Relaxed surfaces of Ti4CrCuGe5 (I222)

Miller indices refer to the conventional cell with roughly a = 7.9 Å, b = 16.6 Å, c = 5.1 Å. A slab's termination, or an adsorbate's site, needn't be the most stable one. Unless it was free, the lattice is the bulk crystal's, which may come from another functional.

A (110) slab (8 Cr, 8 Cu, 40 Ge and 32 Ti atoms), relaxed in r2SCAN:
88
Lattice="5.1533 0 0 0 18.2162 0 0 0 28.6437" pbc="T T F"
Ge 3.862 3.433 7.309
Ge 1.286 12.541 7.309
Ge 1.296 5.998 8.076
Ge 3.873 15.106 8.076
Ti 1.279 3.453 8.227
Ti 3.855 12.561 8.227
Ge 1.245 0.903 8.27
Ge 3.822 10.011 8.27
Cr 0.013 8.013 8.822
Cr 2.589 17.121 8.822
Cu 2.564 7.989 8.876
Cu 5.14 17.098 8.876
Ti 3.855 1.576 9.046
Ti 3.873 5.294 9.048
Ti 1.279 10.684 9.046
Ti 1.296 14.402 9.048
Ge 2.581 3.374 10.626
Ge 5.152 3.382 10.637
Ge 0.005 12.482 10.626
Ge 2.575 12.49 10.637
Ti 1.301 5.857 10.7
Ti 3.878 14.965 10.7
Ge 3.863 7.278 10.833
Ge 1.287 16.387 10.833
Ge 1.298 8.822 10.891
Ge 3.875 17.93 10.891
Ti 1.294 0.93 11.013
Ti 3.871 10.038 11.013
Ti 3.858 5.155 12.135
Ti 1.282 14.263 12.135
Ti 3.864 1.767 12.504
Ti 1.288 10.875 12.504
Cu 0.013 8.068 12.928
Cu 2.589 17.176 12.928
Ti 1.307 3.36 12.955
Cr 2.575 8.023 12.966
Ti 3.884 12.468 12.955
Cr 5.152 17.131 12.966
Ge 1.284 5.891 13.246
Ge 3.861 15 13.246
Ge 1.288 0.955 13.726
Ge 3.864 10.063 13.726
Ge 3.865 3.739 14.201
Ge 1.288 12.847 14.201
Ge 3.865 6.506 14.443
Ge 1.288 15.615 14.443
Ge 3.864 0.182 14.918
Ge 1.288 9.29 14.918
Ge 1.284 4.354 15.397
Ge 3.861 13.462 15.397
Cu 0.013 2.177 15.715
Cr 2.575 2.222 15.677
Ti 1.307 6.885 15.689
Cu 2.589 11.285 15.715
Cr 5.152 11.33 15.677
Ti 3.884 15.993 15.689
Ti 3.864 8.478 16.139
Ti 1.288 17.587 16.139
Ti 3.858 5.091 16.509
Ti 1.282 14.199 16.509
Ti 3.871 0.207 17.63
Ti 1.294 9.315 17.63
Ge 1.298 1.424 17.753
Ge 3.863 2.967 17.811
Ge 3.875 10.532 17.753
Ge 1.287 12.075 17.811
Ti 1.301 4.388 17.943
Ti 3.878 13.496 17.943
Ge 2.581 6.871 18.017
Ge 5.152 6.863 18.007
Ge 0.005 15.979 18.017
Ge 2.575 15.971 18.007
Ti 3.873 4.951 19.596
Ti 3.855 8.669 19.598
Ti 1.296 14.059 19.596
Ti 1.279 17.777 19.598
Cr 0.013 2.232 19.822
Cu 2.564 2.256 19.768
Cr 2.589 11.34 19.822
Cu 5.14 11.364 19.768
Ge 3.822 0.234 20.374
Ti 1.279 6.792 20.417
Ge 1.245 9.342 20.374
Ti 3.855 15.9 20.417
Ge 1.296 4.247 20.568
Ge 3.873 13.356 20.568
Ge 3.862 6.812 21.335
Ge 1.286 15.92 21.335

A (100) slab (8 Cr, 8 Cu, 40 Ge and 32 Ti atoms), relaxed in r2SCAN with the first 52 atoms held:
88
Lattice="5.1533 0 0 0 16.4201 0 0 0 32.9089" pbc="T T F"
Ge 3.873 3.488 12.142
Ge 1.281 12.933 12.142
Ti 1.285 7.208 12.404
Ti 3.868 9.212 12.404
Ti 3.862 1.002 12.618
Ti 1.292 15.418 12.618
Ge 1.296 4.722 12.88
Ge 3.857 11.698 12.88
Ge 1.286 1.253 13.728
Ti 3.869 5.886 13.654
Ti 1.284 10.534 13.654
Ge 3.867 15.167 13.728
Cr 2.577 3.228 14.483
Cu 0 3.295 14.483
Ge 0 8.21 14.483
Ge 2.577 8.21 14.483
Cu 0 13.125 14.483
Cr 2.577 13.192 14.483
Ge 3.867 1.253 15.237
Ge 1.286 15.167 15.237
Ti 1.284 5.886 15.311
Ti 3.869 10.534 15.311
Ge 3.857 4.722 16.086
Ge 1.296 11.698 16.086
Ti 1.292 1.002 16.347
Ti 3.862 15.418 16.347
Ti 3.868 7.208 16.562
Ti 1.285 9.212 16.562
Ge 1.281 3.488 16.823
Ge 3.873 12.933 16.823
Ti 3.861 2.324 17.598
Ti 1.292 14.096 17.598
Ge 1.291 6.957 17.672
Ge 3.863 9.463 17.672
Ge 0 0 18.426
Ge 2.577 0 18.426
Cu 2.577 4.915 18.426
Cr 0 4.982 18.426
Cr 0 11.438 18.426
Cu 2.577 11.505 18.426
Ge 3.863 6.957 19.181
Ge 1.291 9.463 19.181
Ti 1.292 2.324 19.255
Ti 3.861 14.096 19.255
Ge 3.873 3.488 20.029
Ge 1.281 12.933 20.029
Ti 1.285 7.208 20.291
Ti 3.868 9.212 20.291
Ti 3.862 1.002 20.505
Ti 1.292 15.418 20.505
Ge 1.296 4.722 20.767
Ge 3.857 11.698 20.767
Ge 3.883 1.335 7.481
Ge 1.27 15.085 7.481
Ti 1.306 1.078 8.273
Ti 3.847 15.342 8.273
Ge 1.292 3.464 9.119
Ge 3.861 12.956 9.119
Ti 3.888 2.403 9.764
Ti 1.266 14.018 9.764
Ge 0 0 10.462
Ge 2.577 0 10.46
Cu 2.568 4.927 10.697
Cr 0.033 5.009 10.674
Cr 5.121 11.411 10.674
Cu 2.585 11.493 10.697
Ge 3.793 6.982 11.172
Ge 1.36 9.439 11.172
Ti 1.304 2.246 11.431
Ti 3.849 14.174 11.431
Ti 3.881 5.964 21.478
Ti 1.273 10.456 21.478
Ge 1.216 1.228 21.737
Ge 3.937 15.192 21.737
Cr 2.609 3.201 22.235
Cu 5.145 3.283 22.212
Cu 0.009 13.137 22.212
Cr 2.544 13.219 22.235
Ge 0 8.21 22.449
Ge 2.577 8.21 22.446
Ti 1.311 5.808 23.145
Ti 3.842 10.613 23.145
Ge 3.869 4.746 23.79
Ge 1.284 11.674 23.79
Ti 3.883 7.132 24.636
Ti 1.27 9.289 24.636
Ge 1.307 6.875 25.428
Ge 3.846 9.545 25.428
